Relaxed structures from a DFT study of Cu on Si's site at the Si core of the basal 30° Shockley partial in SiC (P63mc)

They can include metastable forms and reference structures, such as a clean host or a free molecule. Learned potentials proposed many of the starting structures, and made any amorphous part.

The defect in the dipole's cell (C448CuSi447, charge -3), relaxed in r2SCAN:
896
Lattice="19.1785 -20.1684 -0.681 18.2296 20.1684 0.7312 0 0 12.3107" pbc="T T T"
C 20.706 -0.312 0.019
Si 11.868 0.266 0.047
Si 17.147 0.311 0.036
Si 20.822 -2.199 0.14
C 15.395 -0.33 0.09
C 17.271 -17.956 0.185
Si 20.832 -17.334 0.19
C 20.889 -15.443 0.247
C 20.896 -5.355 0.246
Si 19.108 -4.728 0.233
C 19.05 -2.834 0.164
C 24.422 -2.829 0.198
Si 15.492 -2.218 0.196
Si 26.214 -2.113 0.207
C 15.554 -15.433 0.282
Si 19.113 -14.813 0.257
C 19.144 -12.914 0.292
C 24.504 -12.928 0.317
Si 15.585 -12.29 0.325
Si 20.927 -12.292 0.293
C 15.594 -10.402 0.326
C 20.933 -10.399 0.304
Si 17.37 -9.773 0.303
Si 22.715 -9.764 0.325
C 17.362 -7.879 0.286
C 22.705 -7.865 0.319
Si 15.583 -7.261 0.3
Si 20.92 -7.244 0.286
C 15.562 -5.375 0.274
Si 13.782 -4.756 0.313
Si 24.468 -4.7 0.284
C 13.742 -2.863 0.277
Si 10.248 -2.316 0.336
C 13.809 -12.901 0.365
C 10.258 -10.389 0.429
C 26.288 -10.405 0.385
Si 12.037 -9.776 0.376
C 12.033 -7.891 0.357
Si 10.253 -7.287 0.417
Si 26.284 -7.209 0.393
C 10.249 -5.413 0.421
C 26.277 -5.307 0.362
Si 28.071 -9.767 0.451
C 28.066 -7.86 0.476
Si 8.478 -4.785 0.494
Si 29.887 -4.694 0.542
C 8.486 -2.907 0.533
C 31.67 -5.353 0.593
C 29.933 -2.816 0.605
Si 4.996 -2.22 0.646
Si 8.662 0.251 0.589
C 3.219 -2.846 0.66
Si 31.734 -2.174 0.682
C 5.073 -0.328 0.743
C 31.874 -0.287 0.834
Si 3.322 0.314 0.771
Si 30.086 0.35 0.831
Si 35.416 0.322 0.83
C 3.425 2.202 0.868
Si 7.047 2.786 0.933
C 8.847 2.116 0.985
C 30.215 2.251 1.016
Si 33.735 2.842 0.953
C 7.092 4.684 0.996
Si 5.302 5.335 0.963
Si 7.113 7.86 1.043
Si 28.476 2.954 1.111
Si 10.696 5.295 1.124
Si 32.015 5.371 1.067
C 10.692 7.21 1.127
C 28.499 4.838 1.177
Si 26.717 5.412 1.241
C 26.71 7.3 1.236
Si 12.473 7.853 1.207
Si 28.491 7.899 1.176
C 12.465 9.752 1.216
Si 24.928 10.397 1.229
C 24.928 12.28 1.223
Si 12.469 12.927 1.245
C 24.991 2.251 1.324
C 12.498 4.684 1.26
C 23.179 4.755 1.329
Si 16.079 5.348 1.33
Si 21.408 5.369 1.348
C 16.053 7.245 1.286
C 21.383 7.265 1.313
Si 17.829 7.875 1.306
Si 23.156 7.895 1.287
C 17.818 9.765 1.293
C 23.149 9.778 1.268
Si 14.248 10.391 1.261
Si 19.597 10.398 1.293
C 14.252 12.29 1.28
C 19.602 12.292 1.298
Si 17.826 12.916 1.306
Si 23.158 12.908 1.269
C 17.851 14.804 1.335
C 23.173 14.791 1.298
Si 16.076 15.441 1.334
Si 21.408 15.431 1.333
Si 25.073 0.342 1.443
C 14.341 2.19 1.425
C 19.705 2.215 1.435
Si 12.523 2.786 1.354
Si 17.921 2.835 1.432
Si 23.233 2.86 1.379
C 17.866 4.726 1.362
C 16.13 17.334 1.393
Si 17.917 17.966 1.411
Si 19.81 0.318 1.543
C 18.003 19.859 1.489
C 18.058 -0.322 1.581
C 23.32 -0.298 1.556
Si 14.453 0.299 1.603
C 19.932 -17.959 1.714
Si 18.166 -17.329 1.732
C 16.393 -2.846 1.735
C 21.724 -2.826 1.704
Si 18.152 -2.21 1.691
Si 23.504 -2.18 1.692
C 12.663 -0.352 1.696
C 18.217 -15.438 1.79
Si 16.446 -14.808 1.82
Si 21.794 -14.816 1.796
C 21.822 -12.916 1.831
Si 18.254 -12.292 1.835
C 18.261 -10.402 1.841
Si 20.04 -9.769 1.84
C 14.695 -7.879 1.848
C 20.031 -7.873 1.827
Si 18.249 -7.253 1.818
C 18.225 -5.365 1.784
C 23.577 -5.345 1.827
Si 16.443 -4.739 1.795
Si 21.783 -4.717 1.78
C 27.196 -2.738 1.829
Si 12.829 -2.234 1.809
C 16.474 -12.911 1.855
Si 12.926 -12.277 1.916
Si 23.609 -12.296 1.853
C 12.93 -10.395 1.907
C 23.611 -10.399 1.871
Si 14.703 -9.772 1.867
Si 25.394 -9.76 1.915
C 25.387 -7.852 1.922
Si 12.914 -7.267 1.884
Si 23.597 -7.232 1.865
C 12.894 -5.379 1.868
Si 11.113 -4.758 1.943
Si 27.184 -4.652 1.908
C 11.067 -2.832 1.95
Si 9.365 -9.777 1.975
C 9.362 -7.898 1.962
Si 7.589 -7.277 2.022
Si 28.962 -7.222 2.033
C 7.597 -5.401 2.044
C 28.97 -5.326 2.05
Si 5.837 -4.75 2.103
Si 7.664 -2.258 2.114
Si 29.028 -2.15 2.121
Si 32.575 -4.715 2.153
C 5.875 -2.857 2.159
C 32.629 -2.822 2.218
Si 2.345 -2.207 2.21
C 7.826 -0.368 2.192
Si 34.423 -2.196 2.259
C 2.42 -0.315 2.287
Si 0.666 0.32 2.309
Si 6.025 0.29 2.271
Si 27.579 0.549 2.31
C 29.229 -0.283 2.406
C 34.52 -0.304 2.359
Si 32.75 0.332 2.383
C 6.125 2.175 2.439
Si 4.345 2.821 2.424
C 32.848 2.223 2.49
Si 31.088 2.858 2.547
C 4.395 4.713 2.486
Si 9.782 2.73 2.616
C 9.792 4.647 2.628
C 31.129 4.755 2.614
Si 8.002 5.31 2.56
C 8.01 7.221 2.587
C 27.611 2.363 2.695
Si 29.371 5.418 2.695
C 29.382 7.303 2.71
Si 9.794 7.849 2.655
C 9.788 9.753 2.68
Si 11.569 10.394 2.745
Si 25.851 2.912 2.821
C 25.827 4.793 2.803
Si 13.396 5.329 2.801
Si 24.059 5.393 2.848
C 13.377 7.23 2.762
C 24.044 7.283 2.824
Si 15.155 7.866 2.812
Si 20.496 7.882 2.849
Si 25.821 7.899 2.779
C 15.144 9.758 2.807
C 20.486 9.77 2.831
C 25.816 9.778 2.761
Si 16.925 10.395 2.829
Si 22.263 10.401 2.811
C 11.568 12.298 2.77
C 16.931 12.291 2.84
C 22.267 12.291 2.811
Si 15.15 12.919 2.828
Si 20.494 12.915 2.838
C 11.608 2.135 2.895
C 22.352 2.23 2.941
C 15.192 4.713 2.87
C 20.526 4.736 2.9
Si 18.749 5.359 2.894
C 18.721 7.255 2.853
C 15.175 14.808 2.858
C 20.515 14.801 2.867
Si 18.746 15.437 2.883
C 18.794 17.329 2.939
C 26.034 -0.256 3.021
C 17.038 2.206 2.98
Si 15.241 2.824 2.953
Si 20.581 2.845 2.96
C 15.403 -0.334 3.135
C 20.689 -0.312 3.108
Si 17.151 0.31 3.095
Si 22.441 0.331 3.061
C 19.047 -2.835 3.245
Si 20.815 -2.198 3.22
C 17.271 -17.955 3.262
Si 20.834 -17.335 3.265
C 20.89 -15.443 3.324
Si 19.114 -14.812 3.334
C 15.563 -5.376 3.348
C 20.894 -5.356 3.326
Si 19.105 -4.729 3.312
C 13.742 -2.867 3.334
C 24.439 -2.794 3.271
Si 15.492 -2.222 3.261
Si 26.23 -2.116 3.286
Si 11.792 0.256 3.296
C 15.556 -15.432 3.359
C 13.811 -12.901 3.443
C 19.144 -12.914 3.369
C 24.502 -12.926 3.395
Si 15.587 -12.29 3.401
Si 20.928 -12.292 3.37
C 15.594 -10.402 3.4
C 20.933 -10.399 3.382
Si 17.37 -9.773 3.38
Si 22.715 -9.765 3.404
C 12.033 -7.891 3.434
C 17.363 -7.879 3.362
C 22.704 -7.867 3.399
Si 15.584 -7.261 3.377
Si 20.919 -7.245 3.365
C 26.278 -5.307 3.44
Si 13.783 -4.758 3.385
Si 24.476 -4.69 3.36
C 10.257 -10.387 3.507
C 26.288 -10.405 3.463
Si 12.037 -9.776 3.452
Si 28.071 -9.768 3.529
Si 10.252 -7.288 3.486
Si 26.283 -7.21 3.471
C 10.248 -5.416 3.492
C 28.065 -7.859 3.554
Si 8.476 -4.791 3.583
Si 29.885 -4.69 3.618
C 8.474 -2.918 3.643
Si 10.228 -2.315 3.597
C 31.668 -5.349 3.669
C 3.22 -2.845 3.732
C 29.927 -2.795 3.681
Si 4.997 -2.22 3.715
Si 31.736 -2.18 3.761
C 5.082 -0.327 3.786
Si 3.327 0.314 3.827
Si 8.591 0.265 3.837
C 31.842 -0.288 3.912
Si 35.419 0.323 3.904
C 3.428 2.202 3.942
Si 30.07 0.358 3.968
Si 7.032 2.802 4.018
Si 33.737 2.845 4.029
Si 5.299 5.339 4.042
C 8.812 2.139 4.082
C 30.2 2.244 4.096
C 7.083 4.695 4.075
Si 32.019 5.372 4.143
Si 7.112 7.86 4.121
C 10.217 -0.505 4.157
Si 28.465 2.917 4.218
C 28.487 4.802 4.245
Si 10.698 5.295 4.198
C 10.693 7.211 4.203
C 12.504 4.688 4.331
Si 26.715 5.408 4.321
C 26.712 7.295 4.313
Si 12.473 7.853 4.285
Si 28.49 7.904 4.253
C 12.465 9.753 4.293
C 23.15 9.776 4.345
Si 14.248 10.392 4.339
Si 24.928 10.398 4.306
C 24.929 12.282 4.299
Si 12.468 12.928 4.322
Si 23.158 12.908 4.344
C 24.996 2.26 4.4
Si 12.536 2.795 4.425
C 17.865 4.725 4.441
C 23.182 4.754 4.406
Si 16.077 5.347 4.409
Si 21.409 5.37 4.425
C 16.053 7.244 4.364
C 21.385 7.265 4.39
Si 17.829 7.875 4.384
Si 23.157 7.893 4.364
C 17.818 9.765 4.37
Si 19.597 10.398 4.371
C 14.252 12.291 4.357
C 19.602 12.292 4.376
Si 17.826 12.916 4.384
C 17.851 14.804 4.413
C 23.173 14.792 4.371
Si 16.077 15.441 4.411
Si 21.408 15.431 4.408
Si 25.113 0.365 4.516
C 14.357 2.192 4.497
C 19.702 2.215 4.516
Si 17.917 2.834 4.511
Si 23.228 2.861 4.455
C 16.132 17.333 4.469
Si 17.919 17.966 4.488
C 23.356 -0.29 4.605
Si 19.796 0.319 4.626
C 18.004 19.859 4.567
C 18.038 -0.32 4.664
Si 14.537 0.298 4.666
C 19.935 -17.96 4.791
Si 18.168 -17.329 4.808
C 16.381 -2.843 4.815
C 21.73 -2.821 4.778
Si 18.144 -2.209 4.77
Si 23.507 -2.173 4.77
C 12.848 -0.368 4.752
C 18.219 -15.438 4.867
Si 16.448 -14.807 4.898
Si 21.791 -14.813 4.874
C 16.475 -12.91 4.932
C 21.82 -12.914 4.909
Si 18.254 -12.292 4.913
Si 23.608 -12.296 4.932
C 18.261 -10.401 4.919
C 23.611 -10.399 4.949
Si 14.708 -9.778 4.945
Si 20.039 -9.769 4.918
C 14.706 -7.893 4.926
C 20.029 -7.872 4.905
Si 18.247 -7.253 4.897
Si 23.598 -7.23 4.94
C 12.927 -5.418 4.946
C 18.221 -5.364 4.862
C 23.58 -5.338 4.9
Si 16.437 -4.737 4.874
Si 21.784 -4.715 4.857
C 27.192 -2.734 4.906
Si 12.874 -2.261 4.883
Si 12.926 -12.277 4.991
C 12.93 -10.395 4.984
Si 25.394 -9.76 4.993
C 9.364 -7.889 5.04
C 25.387 -7.851 5
Si 12.93 -7.287 4.962
Si 11.154 -4.837 5.018
Si 27.185 -4.654 4.985
C 11.167 -3.008 5.02
Si 9.366 -9.772 5.054
Si 7.587 -7.279 5.101
Si 28.963 -7.221 5.109
C 7.589 -5.405 5.124
C 28.971 -5.322 5.126
Si 5.827 -4.756 5.181
Si 32.578 -4.718 5.23
C 5.842 -2.87 5.239
Si 7.601 -2.25 5.196
Si 29.018 -2.141 5.215
C 32.634 -2.825 5.291
Si 2.353 -2.208 5.287
Si 34.428 -2.198 5.333
C 7.614 -0.36 5.292
C 2.44 -0.314 5.363
C 34.524 -0.305 5.427
Si 0.676 0.32 5.384
Si 5.928 0.305 5.363
C 29.156 -0.259 5.499
Si 32.763 0.333 5.451
C 6.101 2.187 5.52
Si 4.335 2.832 5.504
C 32.848 2.223 5.562
Si 31.091 2.862 5.629
C 4.389 4.721 5.564
Si 8.004 5.31 5.637
Si 9.801 2.743 5.684
C 9.798 4.654 5.705
C 31.129 4.754 5.687
C 8.011 7.222 5.665
Si 9.794 7.848 5.733
C 27.591 2.372 5.781
Si 29.371 5.415 5.762
C 13.375 7.228 5.841
C 29.38 7.298 5.779
C 9.788 9.753 5.757
C 25.817 9.779 5.837
Si 11.569 10.394 5.822
C 11.568 12.299 5.847
C 10.243 -0.514 5.898
Si 25.839 2.922 5.909
C 25.823 4.797 5.884
Si 13.394 5.325 5.882
Si 24.056 5.396 5.929
C 18.723 7.255 5.93
C 24.043 7.284 5.902
Si 15.154 7.865 5.89
Si 20.497 7.882 5.927
Si 25.822 7.899 5.857
C 15.144 9.758 5.884
C 20.487 9.77 5.908
Si 16.925 10.394 5.906
Si 22.264 10.401 5.888
C 16.931 12.29 5.918
C 22.268 12.291 5.888
Si 15.15 12.918 5.905
Si 20.495 12.915 5.915
C 15.177 14.807 5.934
C 20.517 14.801 5.944
C 11.639 2.153 5.954
C 22.36 2.23 6.019
Si 15.237 2.823 6.034
Si 20.583 2.844 6.038
C 15.19 4.712 5.951
C 20.529 4.735 5.977
Si 18.75 5.359 5.971
Si 18.748 15.438 5.961
C 18.798 17.33 6.016
C 25.944 -0.285 6.069
Si 22.462 0.333 6.131
C 17.035 2.206 6.063
C 15.394 -0.33 6.247
C 20.705 -0.311 6.177
Si 11.868 0.266 6.202
Si 17.146 0.311 6.194
Si 27.589 0.553 6.156
C 17.272 -17.955 6.336
Si 20.833 -17.334 6.345
C 19.05 -2.834 6.32
Si 20.82 -2.198 6.297
C 15.556 -15.431 6.434
C 20.889 -15.442 6.402
Si 19.114 -14.812 6.413
C 19.144 -12.914 6.447
Si 20.928 -12.291 6.449
C 17.362 -7.879 6.442
Si 20.919 -7.244 6.442
C 15.562 -5.375 6.429
C 20.895 -5.354 6.403
Si 19.106 -4.728 6.389
Si 24.473 -4.694 6.439
C 13.741 -2.863 6.433
C 24.429 -2.802 6.35
Si 15.491 -2.218 6.352
Si 26.211 -2.135 6.366
C 13.81 -12.901 6.518
C 24.505 -12.929 6.472
Si 15.587 -12.29 6.48
C 15.594 -10.402 6.481
C 20.933 -10.399 6.46
C 26.289 -10.405 6.541
Si 12.037 -9.776 6.532
Si 17.37 -9.773 6.459
Si 22.715 -9.763 6.481
C 12.033 -7.891 6.512
C 22.705 -7.863 6.476
Si 15.583 -7.261 6.456
Si 26.284 -7.209 6.549
C 26.278 -5.302 6.518
Si 13.782 -4.756 6.469
Si 10.248 -2.316 6.491
C 10.257 -10.388 6.582
Si 28.071 -9.767 6.606
C 28.066 -7.858 6.63
Si 10.253 -7.286 6.573
C 10.249 -5.413 6.577
Si 8.478 -4.785 6.65
C 31.672 -5.351 6.747
Si 29.891 -4.694 6.695
C 8.486 -2.907 6.688
C 29.939 -2.802 6.749
Si 8.662 0.251 6.744
C 3.219 -2.846 6.816
Si 4.996 -2.22 6.801
Si 31.751 -2.187 6.836
C 5.073 -0.328 6.898
Si 3.323 0.314 6.926
C 31.886 -0.295 6.974
Si 30.143 0.345 7.049
Si 35.423 0.323 6.978
C 3.425 2.202 7.023
C 8.847 2.116 7.141
Si 7.047 2.785 7.088
Si 33.738 2.845 7.106
Si 5.302 5.334 7.119
C 30.207 2.245 7.171
C 7.092 4.684 7.151
Si 32.018 5.372 7.221
Si 7.113 7.86 7.198
Si 28.481 2.966 7.303
C 28.495 4.829 7.318
Si 10.696 5.295 7.279
C 10.692 7.211 7.282
Si 28.491 7.902 7.329
C 12.498 4.684 7.415
Si 26.714 5.413 7.404
C 16.054 7.245 7.441
C 26.711 7.297 7.391
Si 12.473 7.853 7.363
Si 23.158 7.893 7.444
C 12.465 9.753 7.371
C 17.818 9.765 7.448
C 23.15 9.776 7.422
Si 14.248 10.391 7.416
Si 19.597 10.398 7.448
Si 24.928 10.397 7.384
C 14.253 12.29 7.435
C 24.928 12.28 7.378
Si 12.47 12.927 7.401
Si 23.158 12.908 7.424
C 25.002 2.252 7.485
Si 12.522 2.786 7.509
Si 23.231 2.86 7.54
C 17.867 4.726 7.518
C 23.185 4.753 7.485
Si 16.079 5.348 7.486
Si 21.41 5.369 7.504
C 21.385 7.264 7.468
Si 17.83 7.875 7.462
C 19.603 12.292 7.453
Si 17.826 12.916 7.461
C 17.852 14.804 7.49
C 23.173 14.791 7.454
Si 16.078 15.44 7.488
Si 21.408 15.431 7.489
C 16.133 17.333 7.545
Si 25.085 0.349 7.624
C 14.34 2.19 7.58
C 19.707 2.216 7.592
Si 17.921 2.835 7.588
Si 17.92 17.966 7.564
C 18.006 19.859 7.639
C 18.058 -0.321 7.737
C 23.344 -0.297 7.698
Si 19.811 0.319 7.702
Si 18.152 -2.209 7.847
Si 14.452 0.299 7.759
C 19.931 -17.96 7.869
Si 18.166 -17.33 7.887
C 18.217 -15.439 7.945
C 18.225 -5.365 7.939
Si 21.784 -4.716 7.936
C 16.393 -2.846 7.891
C 21.729 -2.823 7.858
Si 23.507 -2.179 7.859
C 12.663 -0.352 7.851
Si 16.446 -14.808 7.976
Si 21.794 -14.817 7.951
C 16.474 -12.912 8.01
C 21.822 -12.916 7.986
Si 18.254 -12.292 7.991
Si 23.609 -12.296 8.009
C 18.261 -10.402 7.996
C 23.611 -10.399 8.026
Si 14.704 -9.772 8.023
Si 20.04 -9.768 7.996
C 14.695 -7.879 8.003
C 20.03 -7.872 7.982
Si 12.913 -7.267 8.039
Si 18.249 -7.253 7.974
Si 23.598 -7.229 8.019
C 12.894 -5.379 8.024
C 23.58 -5.336 7.98
Si 16.442 -4.739 7.951
C 27.206 -2.723 7.98
Si 12.828 -2.234 7.964
Si 12.927 -12.276 8.068
C 12.93 -10.394 8.062
Si 9.365 -9.777 8.131
Si 25.394 -9.759 8.07
C 9.362 -7.898 8.117
C 25.387 -7.85 8.077
Si 11.113 -4.758 8.099
Si 27.19 -4.65 8.064
C 11.066 -2.832 8.105
Si 7.589 -7.277 8.177
Si 28.963 -7.222 8.187
C 7.597 -5.401 8.199
C 28.974 -5.324 8.201
Si 5.837 -4.75 8.258
Si 32.578 -4.718 8.31
C 5.875 -2.857 8.315
Si 7.664 -2.258 8.27
Si 29.059 -2.157 8.299
C 7.826 -0.368 8.347
C 32.635 -2.826 8.372
Si 2.345 -2.207 8.366
Si 34.43 -2.197 8.412
C 2.42 -0.315 8.442
Si 6.024 0.29 8.427
C 34.537 -0.305 8.502
Si 0.666 0.32 8.463
Si 32.778 0.332 8.537
Si 27.652 0.548 8.533
C 29.296 -0.296 8.589
C 6.125 2.175 8.595
C 32.853 2.224 8.637
Si 4.345 2.821 8.58
C 4.395 4.713 8.642
Si 31.094 2.86 8.717
Si 8.002 5.31 8.716
C 8.01 7.222 8.743
Si 9.782 2.73 8.772
C 9.792 4.647 8.783
C 31.131 4.756 8.762
Si 29.374 5.421 8.85
Si 9.794 7.849 8.81
C 9.788 9.754 8.835
C 27.631 2.372 8.865
C 13.377 7.23 8.917
C 29.382 7.304 8.856
Si 25.822 7.898 8.938
C 25.816 9.777 8.915
Si 11.569 10.394 8.9
C 11.569 12.299 8.925
Si 25.864 2.907 9.002
C 15.192 4.713 9.026
C 25.832 4.789 8.961
Si 13.396 5.329 8.956
Si 18.75 5.359 9.05
Si 24.062 5.39 9.01
C 18.722 7.254 9.008
C 24.045 7.281 8.981
Si 15.155 7.865 8.967
Si 20.496 7.882 9.004
C 15.145 9.758 8.962
C 20.486 9.77 8.986
Si 16.926 10.394 8.984
Si 22.263 10.401 8.965
C 16.932 12.29 8.995
C 22.267 12.29 8.965
Si 15.151 12.917 8.983
Si 20.494 12.915 8.993
C 15.178 14.807 9.012
C 20.515 14.801 9.022
Si 18.746 15.437 9.039
C 11.608 2.135 9.05
C 17.038 2.206 9.136
C 22.359 2.23 9.098
Si 15.241 2.824 9.108
Si 20.585 2.844 9.117
C 20.528 4.735 9.055
C 18.794 17.33 9.094
C 26.065 -0.248 9.169
Si 22.459 0.333 9.224
C 15.403 -0.334 9.29
C 20.701 -0.31 9.257
Si 17.152 0.31 9.25
C 17.272 -17.956 9.416
Si 20.833 -17.335 9.421
C 19.05 -2.834 9.4
C 24.449 -2.788 9.427
Si 15.492 -2.222 9.417
Si 20.82 -2.197 9.379
C 15.555 -15.432 9.513
C 20.889 -15.443 9.48
Si 19.113 -14.813 9.49
C 19.144 -12.914 9.525
C 24.502 -12.926 9.55
Si 20.927 -12.292 9.526
C 20.933 -10.399 9.537
Si 17.37 -9.773 9.536
C 17.362 -7.879 9.518
Si 15.584 -7.261 9.533
Si 20.919 -7.244 9.52
C 15.563 -5.376 9.504
C 20.895 -5.354 9.481
Si 13.783 -4.758 9.541
Si 19.107 -4.728 9.467
Si 24.481 -4.686 9.518
C 13.742 -2.867 9.49
Si 26.247 -2.113 9.461
Si 11.792 0.256 9.452
C 13.81 -12.9 9.596
Si 15.586 -12.29 9.557
C 15.594 -10.402 9.556
C 26.289 -10.405 9.618
Si 12.037 -9.776 9.608
Si 22.715 -9.765 9.558
C 12.033 -7.892 9.589
C 22.704 -7.866 9.552
Si 10.253 -7.288 9.641
Si 26.285 -7.208 9.626
C 10.247 -5.416 9.647
C 26.281 -5.304 9.593
C 10.258 -10.388 9.661
Si 28.071 -9.767 9.684
C 28.066 -7.858 9.708
Si 8.476 -4.791 9.738
C 31.674 -5.355 9.826
Si 29.892 -4.698 9.776
C 8.474 -2.918 9.799
C 29.942 -2.822 9.832
Si 10.228 -2.315 9.752
C 3.219 -2.845 9.887
Si 4.997 -2.22 9.87
Si 31.744 -2.177 9.919
C 5.081 -0.327 9.941
C 31.903 -0.29 10.05
Si 3.326 0.314 9.983
Si 8.591 0.265 9.993
Si 35.421 0.322 10.062
C 3.427 2.202 10.097
Si 30.133 0.342 10.152
C 8.812 2.139 10.237
C 30.222 2.246 10.249
Si 7.032 2.802 10.174
Si 33.737 2.843 10.186
C 7.083 4.695 10.23
Si 5.299 5.339 10.197
C 10.217 -0.505 10.313
Si 32.017 5.372 10.299
Si 7.112 7.86 10.276
Si 28.478 2.92 10.412
C 28.499 4.82 10.387
Si 10.698 5.295 10.353
C 10.693 7.211 10.358
Si 12.473 7.853 10.44
Si 28.49 7.901 10.407
C 12.466 9.752 10.449
C 12.504 4.688 10.486
Si 26.721 5.404 10.486
C 16.053 7.244 10.519
C 21.384 7.265 10.545
C 26.711 7.296 10.468
Si 17.829 7.874 10.54
Si 23.156 7.894 10.521
C 17.818 9.764 10.526
C 23.149 9.778 10.499
Si 14.249 10.39 10.494
Si 19.597 10.398 10.526
Si 24.928 10.397 10.461
C 14.254 12.289 10.512
C 19.603 12.292 10.531
C 24.929 12.282 10.455
Si 12.471 12.925 10.479
Si 17.826 12.916 10.539
Si 23.158 12.908 10.499
C 23.173 14.792 10.527
C 25.006 2.259 10.561
Si 12.536 2.795 10.581
Si 23.243 2.858 10.616
C 17.865 4.724 10.596
C 23.183 4.754 10.562
Si 16.078 5.346 10.564
Si 21.411 5.369 10.581
C 17.851 14.804 10.569
Si 16.077 15.441 10.567
Si 21.408 15.431 10.564
C 16.131 17.334 10.626
Si 17.918 17.966 10.644
Si 25.167 0.365 10.725
C 14.357 2.192 10.652
C 19.704 2.215 10.67
Si 17.919 2.833 10.666
C 18.005 19.859 10.722
C 18.041 -0.32 10.816
C 23.372 -0.285 10.756
Si 14.537 0.298 10.821
Si 19.803 0.318 10.779
C 19.934 -17.961 10.947
C 21.735 -2.819 10.932
Si 18.146 -2.209 10.925
Si 23.521 -2.168 10.937
C 12.848 -0.368 10.908
Si 18.166 -17.331 10.966
C 18.217 -15.439 11.023
Si 21.791 -14.813 11.03
C 18.222 -5.364 11.017
Si 16.438 -4.737 11.029
Si 21.788 -4.713 11.012
C 16.382 -2.842 10.97
Si 12.874 -2.261 11.038
Si 16.445 -14.808 11.054
C 16.473 -12.911 11.088
C 21.82 -12.914 11.064
Si 12.925 -12.278 11.147
Si 18.253 -12.292 11.069
Si 23.608 -12.296 11.087
C 12.93 -10.395 11.14
C 18.261 -10.402 11.074
C 23.611 -10.399 11.104
Si 14.708 -9.778 11.101
Si 20.039 -9.769 11.073
Si 25.395 -9.759 11.148
C 14.706 -7.893 11.081
C 20.029 -7.873 11.06
Si 12.93 -7.287 11.117
Si 18.247 -7.252 11.052
Si 23.598 -7.231 11.093
C 12.927 -5.418 11.101
C 23.58 -5.344 11.051
Si 27.187 -4.644 11.142
C 27.202 -2.737 11.059
Si 9.367 -9.774 11.209
C 9.365 -7.891 11.196
C 25.388 -7.851 11.153
Si 11.154 -4.838 11.173
C 11.167 -3.008 11.175
Si 7.588 -7.279 11.256
Si 28.963 -7.221 11.266
C 7.589 -5.406 11.279
C 28.972 -5.327 11.282
Si 5.827 -4.756 11.336
Si 32.576 -4.717 11.388
C 5.842 -2.87 11.394
Si 2.352 -2.208 11.444
Si 7.601 -2.25 11.351
Si 29.043 -2.113 11.367
C 7.614 -0.36 11.447
C 32.631 -2.826 11.452
Si 34.425 -2.196 11.492
C 2.438 -0.315 11.519
Si 0.674 0.319 11.542
Si 5.928 0.305 11.518
C 29.314 -0.324 11.604
C 34.531 -0.305 11.588
Si 32.766 0.328 11.617
C 6.101 2.187 11.675
C 32.854 2.222 11.719
Si 4.334 2.833 11.659
C 4.389 4.721 11.72
Si 9.801 2.743 11.84
Si 31.094 2.86 11.788
C 31.131 4.757 11.842
Si 8.004 5.31 11.792
C 8.011 7.222 11.82
C 27.615 2.47 11.932
C 9.798 4.654 11.86
Si 29.369 5.413 11.921
C 29.381 7.3 11.936
Si 9.794 7.848 11.888
C 9.788 9.753 11.913
C 25.812 4.809 12.041
Si 13.394 5.325 12.037
C 13.375 7.228 11.996
Si 15.154 7.864 12.046
Si 25.82 7.898 12.013
C 15.144 9.757 12.04
C 25.816 9.78 11.993
Si 11.569 10.394 11.978
Si 22.264 10.401 12.043
C 11.569 12.298 12.003
C 22.268 12.292 12.043
C 10.243 -0.514 12.053
C 11.639 2.154 12.11
Si 25.885 2.912 12.066
C 15.191 4.712 12.106
C 20.529 4.735 12.131
Si 18.75 5.359 12.126
Si 24.057 5.4 12.085
C 18.722 7.255 12.085
C 24.038 7.29 12.058
Si 20.496 7.882 12.082
C 20.486 9.77 12.063
Si 16.925 10.394 12.062
C 16.931 12.29 12.073
Si 15.15 12.918 12.061
Si 20.495 12.915 12.07
C 15.177 14.807 12.091
C 20.517 14.802 12.1
Si 18.747 15.438 12.117
Cu 27.601 0.508 12.239
C 17.035 2.206 12.217
C 22.359 2.229 12.172
Si 15.238 2.823 12.189
Si 20.586 2.844 12.192
C 18.797 17.331 12.173
C 25.86 -0.345 12.275
Si 22.469 0.33 12.285
